Relaxed surfaces of CuAlAgGaS4 (I-4)

Miller indices refer to the conventional cell with roughly a = 5.5 Å, c = 10.3 Å. A slab's termination, or an adsorbate's site, needn't be the most stable one. Unless it was free, the lattice is the bulk crystal's, which may come from another functional.

A (101) slab (3 Ag, 3 Al, 3 Cu, 3 Ga and 12 S atoms), relaxed in r2SCAN+rVV10 with the first 8 atoms held:
24
Lattice="5.4769 0 0 -2.7384 5.9088 0 0 0 28.2047" pbc="T T F"
Cu 2.738 3.371 12.053
S 1.25 1.695 12.633
Ag 0 5.69 13.266
S -1.448 3.759 13.936
Al 0 2.101 14.48
S 4.227 0.352 15.199
Ga 2.738 4.421 15.693
S 1.448 2.6 16.151
S 0.868 4.206 7.498
Cu 2.553 5.344 8.107
Ag 2.488 2.701 8.606
S 1.389 0.47 9.132
Al 0.059 4.604 9.527
S -1.241 2.887 10.328
Ga -0.014 1.037 10.857
S 1.436 5.123 11.294
Cu 2.714 0.821 16.91
S -1.474 5.029 17.494
Ag 0.162 3.246 18.255
S 4.115 1.256 18.677
Al 2.774 5.454 19.373
Ga 2.408 1.764 20.007
S 1.555 3.783 20.254
S 1.35 0.175 21.036

A (110) slab (6 Ag, 6 Al, 6 Cu, 6 Ga and 24 S atoms), relaxed in r2SCAN+rVV10:
48
Lattice="7.7455 0 0 0 10.4719 0 0 0 26.0182" pbc="T T F"
S 6.253 1.491 6.85
S 2.008 6.677 7.198
Cu 7.189 10.397 7.915
S 3.714 9.723 8.744
Ga 6.518 2.249 8.835
Al 1.951 5.214 8.789
Ga 2.191 8.168 8.824
S 7.579 4.286 8.999
S 3.773 3.926 9.248
S 0.072 8.965 9.377
Ag 1.585 2.523 9.458
Ag 5.344 8.143 9.518
S 5.918 1.269 10.848
S 2.05 6.5 10.807
Cu 4.014 10.322 10.906
Al 3.86 5.131 11.139
Cu 0.036 5.182 11.091
Al 7.719 10.391 11.125
S 5.78 6.365 11.165
S 1.958 1.011 11.301
S 4.027 9.2 12.929
Ga 1.959 2.505 13.029
Ag 5.828 2.609 12.963
S 0.195 3.95 12.986
Ga 5.786 7.741 12.99
S 7.551 9.186 13.033
S 3.719 3.964 13.089
Ag 1.917 7.845 13.055
S 5.788 6.247 14.717
S 1.965 1.129 14.853
Al 0.026 5.155 14.893
Al 3.885 10.367 14.879
Cu 7.709 10.418 14.927
Cu 3.731 5.086 15.112
S 5.695 1.264 15.212
S 1.827 6.505 15.17
Ag 2.401 2.907 16.5
S 7.674 3.729 16.641
Ag 6.16 7.759 16.56
S 3.973 9.162 16.77
S 0.167 9.522 17.02
Ga 5.555 2.932 17.194
Ga 1.228 7.485 17.184
Al 5.794 10.45 17.229
S 4.032 4.487 17.274
Cu 0.556 5.161 18.103
S 5.738 1.441 18.821
S 1.492 6.727 19.168

A (102) slab (6 Ag, 6 Al, 6 Cu, 6 Ga and 24 S atoms), relaxed in r2SCAN+rVV10 with the first 16 atoms held:
48
Lattice="5.4769 0 0 0 15.1541 0 0 0 24.1322" pbc="T T F"
S 4.187 13.112 10.985
Al 0 3.618 11.134
S 4.029 5.363 11.149
Ag 0 7.407 11.134
S 3.989 9.422 11.146
Cu 0 11.195 11.134
Ga 0 14.984 11.134
S 4.227 1.731 11.255
S 1.448 3.555 12.877
Cu 2.738 1.639 13.026
Ga 2.738 5.427 13.026
Al 2.738 9.216 13.026
S 1.29 10.96 13.041
Ag 2.738 13.004 13.026
S 1.25 15.02 13.038
S 1.488 7.328 13.147
S 4.386 1.846 6.798
S 3.745 13.429 7.184
S 4.142 5.571 7.277
S 4.079 9.21 7.417
Ga 5.143 3.601 7.758
Ag 5.115 11.537 7.761
Cu 5.061 15.128 7.821
Al 5.078 7.392 8.109
Ag 3.071 1.755 8.939
S 1.546 7.448 9.143
Al 2.793 13.234 9.139
Cu 2.829 5.532 9.176
Ga 2.736 9.474 9.23
S 1.304 3.75 9.289
S 1.329 15.009 9.286
S 1.487 11.327 9.356
S 4.15 1.501 14.844
S 4.198 9.129 14.785
S 3.983 5.459 14.938
Al 5.46 14.749 14.897
Ga 0.09 10.99 15.043
S 4.233 12.909 15.021
Ag 0.201 3.539 15.119
Cu 0.217 7.329 15.076
Ga 2.409 1.545 16.201
Cu 2.339 12.898 16.183
Al 2.245 5.365 16.335
Ag 2.286 8.954 16.407
S 1.324 14.849 16.714
S 1.226 11.132 16.917
S 1.053 6.937 17.146
S 1.659 3.379 17.203

A (211) slab (5 Ag, 5 Al, 5 Cu, 5 Ga and 20 S atoms), relaxed in r2SCAN+rVV10 with the first 15 atoms held:
40
Lattice="6.5126 0 0 -0.3963 10.1118 0 0 0 26.1683" pbc="T T F"
S 5.271 2.71 10.985
Al 6.116 8.629 11.374
S 4.004 9.324 11.813
Ag 5.163 5.011 11.97
S 2.802 5.772 12.316
Cu 4.21 1.393 12.566
S 2.063 2.237 12.765
Ga 2.86 7.887 13.162
S 0.665 8.462 13.37
Al 1.907 4.269 13.759
S 6.307 4.964 14.198
Ag 0.953 0.651 14.355
S 5.104 1.413 14.701
Cu 6.116 7.145 14.951
S 3.97 7.99 15.15
S 4.881 4.494 7.495
S 4.291 0.98 7.568
Ag 0.65 4.18 7.967
S 2.652 7.199 8.471
Cu 5.989 0.353 8.664
Al 4.302 2.748 8.866
Ga 4.512 6.225 8.869
Ag 3.18 9.494 9.385
S 2.242 3.521 9.549
S 0.693 10.087 10.02
Cu 1.999 5.816 10.128
S 6.221 6.628 10.299
Ga 0.943 2.125 10.805
Ga 5.177 3.502 15.579
S 3.007 4.241 15.735
Al 3.853 10.023 16.167
S 2.136 0.611 16.681
Cu 1.625 2.789 16.716
S 0.783 7.065 16.984
Ag 3.344 6.475 17.167
Ga 0.242 9.184 17.343
S 6.206 3.521 17.597
Al 5.823 5.69 18.073
S 4.899 9.966 18.111
S 4.306 6.291 19.388
